Relaxed surfaces of LiPd2Al (I4/mmm)

Miller indices refer to the conventional cell with roughly a = 4.1 Å, c = 6.2 Å. A slab's termination, or an adsorbate's site, needn't be the most stable one. Unless it was free, the lattice is the bulk crystal's, which may come from another functional.

A (112) slab (7 Al, 7 Li and 14 Pd atoms), relaxed in r2SCAN+rVV10:
28
Lattice="4.2729 0 0 0 5.82 0 0 0 27.065" pbc="T T F"
Li 0.447 0 6.594
Al 0.447 2.91 7.178
Pd 2.583 1.499 7.291
Pd 2.583 4.321 7.291
Al 2.585 0 9.291
Pd 0.448 1.428 9.277
Li 2.585 2.91 9.325
Pd 0.448 4.392 9.277
Li 0.456 0 11.413
Pd 2.592 1.451 11.424
Al 0.455 2.91 11.372
Pd 2.592 4.369 11.424
Al 2.6 0 13.532
Pd 0.464 1.464 13.532
Li 2.6 2.91 13.532
Pd 0.464 4.356 13.532
Pd 2.609 1.451 15.641
Pd 2.609 4.369 15.641
Li 0.472 0 15.652
Al 0.472 2.91 15.693
Li 2.615 2.91 17.74
Al 2.615 0 17.774
Pd 0.479 1.428 17.788
Pd 0.479 4.392 17.788
Pd 2.617 1.499 19.774
Pd 2.617 4.321 19.774
Al 0.481 2.91 19.887
Li 0.481 0 20.471

A (100) slab (7 Al, 7 Li and 14 Pd atoms), relaxed in r2SCAN+rVV10:
28
Lattice="4.1154 0 0 0 6.2575 0 0 0 26.6262" pbc="T T F"
Li 0 0 6.648
Al 0 3.129 7.113
Pd 2.058 1.68 7.228
Pd 2.058 4.577 7.228
Al 2.058 0 9.137
Pd 0 1.514 9.182
Li 2.058 3.129 9.23
Pd 0 4.743 9.182
Al 0 3.129 11.217
Li 0 0 11.259
Pd 2.058 1.555 11.251
Pd 2.058 4.702 11.251
Al 2.058 0 13.313
Pd 0 1.572 13.313
Li 2.058 3.129 13.313
Pd 0 4.685 13.313
Li 0 0 15.367
Pd 2.058 1.555 15.375
Al 0 3.129 15.409
Pd 2.058 4.702 15.375
Pd 0 1.514 17.445
Li 2.058 3.129 17.396
Pd 0 4.743 17.445
Al 2.058 0 17.489
Pd 2.058 1.68 19.398
Pd 2.058 4.577 19.398
Al 0 3.129 19.513
Li 0 0 19.978

A (101) slab (5 Al, 5 Li and 10 Pd atoms), relaxed in r2SCAN+rVV10 with the first 10 atoms held:
20
Lattice="4.1154 0 0 -2.0577 3.7448 0 0 0 30.6125" pbc="T T F"
Al 0 0.353 11.438
Pd 2.058 1.66 12.298
Li 0 2.967 13.157
Pd 0 0.529 14.017
Al 2.058 1.836 14.876
Pd 0 3.143 15.736
Li 0 0.705 16.596
Pd 2.058 2.013 17.455
Al 0 3.32 18.315
Pd 0 0.882 19.174
Pd 2.058 1.508 7.331
Al 0 2.778 7.989
Pd 0 0.28 8.85
Li 2.058 1.558 9.735
Pd 0 2.822 10.605
Li 2.058 2.152 19.982
Pd 0 3.446 20.909
Al 0 0.951 21.787
Pd 2.058 2.213 22.411
Li 0 3.491 23.623

A (213) slab (16 Al, 16 Li and 32 Pd atoms), relaxed in r2SCAN+rVV10:
64
Lattice="4.2729 0 0 -0.3091 17.9727 0 0 0 25.3203" pbc="T T F"
Li 0.039 17.893 6.989
Pd 2.471 1.487 7.722
Pd 0.171 10.451 7.693
Al 0.321 2.845 7.868
Li 0.279 5.785 7.928
Al 2.295 11.785 7.908
Li 2.255 14.738 7.984
Pd 2.443 4.201 8.312
Pd 0.144 13.18 8.315
Pd 2.384 7.065 8.994
Pd 0.091 16.034 8.989
Al 0.225 8.454 9.188
Al 2.205 17.416 9.177
Pd 0.354 0.858 9.547
Pd 2.336 9.835 9.561
Li 2.471 2.32 9.982
Li 0.178 11.29 9.953
Pd 0.313 3.77 10.252
Pd 2.289 12.752 10.274
Al 2.431 5.154 10.604
Al 0.136 14.128 10.608
Pd 0.27 6.555 10.917
Pd 2.249 15.536 10.929
Li 2.383 7.967 11.306
Li 0.089 16.959 11.315
Pd 2.511 0.387 11.626
Pd 0.221 9.379 11.637
Al 0.352 1.834 11.951
Al 2.335 10.813 11.955
Pd 2.47 3.241 12.328
Pd 0.178 12.218 12.326
Li 0.309 4.645 12.651
Li 2.291 13.629 12.67
Pd 2.422 6.056 12.994
Pd 0.13 15.033 12.992
Al 0.266 7.46 13.365
Al 2.248 16.44 13.37
Pd 2.379 8.894 13.683
Pd 0.089 17.886 13.694
Li 2.511 1.314 14.005
Li 0.217 10.306 14.014
Pd 0.351 2.737 14.392
Pd 2.331 11.719 14.403
Al 2.464 4.145 14.713
Al 0.169 13.12 14.717
Pd 0.311 5.522 15.047
Pd 2.287 14.504 15.068
Li 0.129 15.954 15.338
Li 2.422 6.984 15.367
Pd 0.264 8.438 15.759
Pd 2.247 17.415 15.773
Al 0.396 0.857 16.143
Al 2.375 9.82 16.133
Pd 2.509 2.24 16.331
Pd 0.216 11.209 16.326
Pd 2.456 5.093 17.005
Pd 0.157 14.072 17.008
Li 0.345 3.536 17.336
Al 0.305 6.488 17.413
Li 2.321 12.488 17.393
Al 2.279 15.429 17.453
Pd 2.429 7.822 17.627
Pd 0.129 16.787 17.598
Li 2.562 0.38 18.331

A (301) slab (16 Al, 16 Li and 32 Pd atoms), relaxed in r2SCAN+rVV10:
64
Lattice="4.1154 0 0 0 19.2184 0 0 0 24.9998" pbc="T T F"
Li 0 19.122 6.945
Pd 2.058 1.594 7.625
Pd 0 11.433 7.671
Al 0 3.015 7.763
Al 2.058 12.819 7.911
Li 2.058 15.891 7.943
Li 0 6.234 8.034
Pd 2.058 4.422 8.141
Pd 0 14.25 8.308
Pd 2.058 7.868 8.867
Pd 0 17.257 8.944
Al 0 9.317 9.077
Al 2.058 18.714 9.101
Pd 0 0.967 9.452
Pd 2.058 10.76 9.499
Li 2.058 2.59 9.833
Li 0 12.313 9.934
Pd 0 4.202 10.072
Al 2.058 5.737 10.306
Pd 2.058 13.852 10.271
Al 0 15.313 10.581
Pd 0 7.227 10.7
Pd 2.058 16.786 10.875
Li 2.058 8.77 11.146
Li 0 18.311 11.243
Pd 2.058 0.614 11.475
Pd 0 10.289 11.514
Al 0 2.188 11.771
Al 2.058 11.822 11.878
Pd 2.058 3.738 12.071
Pd 0 13.337 12.289
Li 0 5.236 12.383
Li 2.058 14.836 12.616
Pd 2.058 6.734 12.711
Pd 0 16.333 12.929
Al 0 8.249 13.122
Al 2.058 17.884 13.229
Pd 0 0.239 13.525
Pd 2.058 9.782 13.486
Li 2.058 1.761 13.757
Li 0 11.301 13.854
Pd 0 3.285 14.125
Pd 2.058 12.844 14.3
Al 2.058 4.759 14.419
Pd 0 6.22 14.729
Al 0 14.335 14.694
Pd 2.058 15.87 14.928
Li 2.058 7.759 15.066
Li 0 17.481 15.166
Pd 0 9.312 15.501
Pd 2.058 19.104 15.548
Al 0 1.357 15.899
Al 2.058 10.755 15.923
Pd 2.058 2.815 16.056
Pd 0 12.204 16.133
Pd 2.058 5.821 16.691
Pd 0 15.65 16.858
Li 2.058 13.838 16.966
Li 0 4.18 17.057
Al 0 7.253 17.089
Al 2.058 17.056 17.236
Pd 2.058 8.638 17.329
Pd 0 18.477 17.375
Li 2.058 0.949 18.055
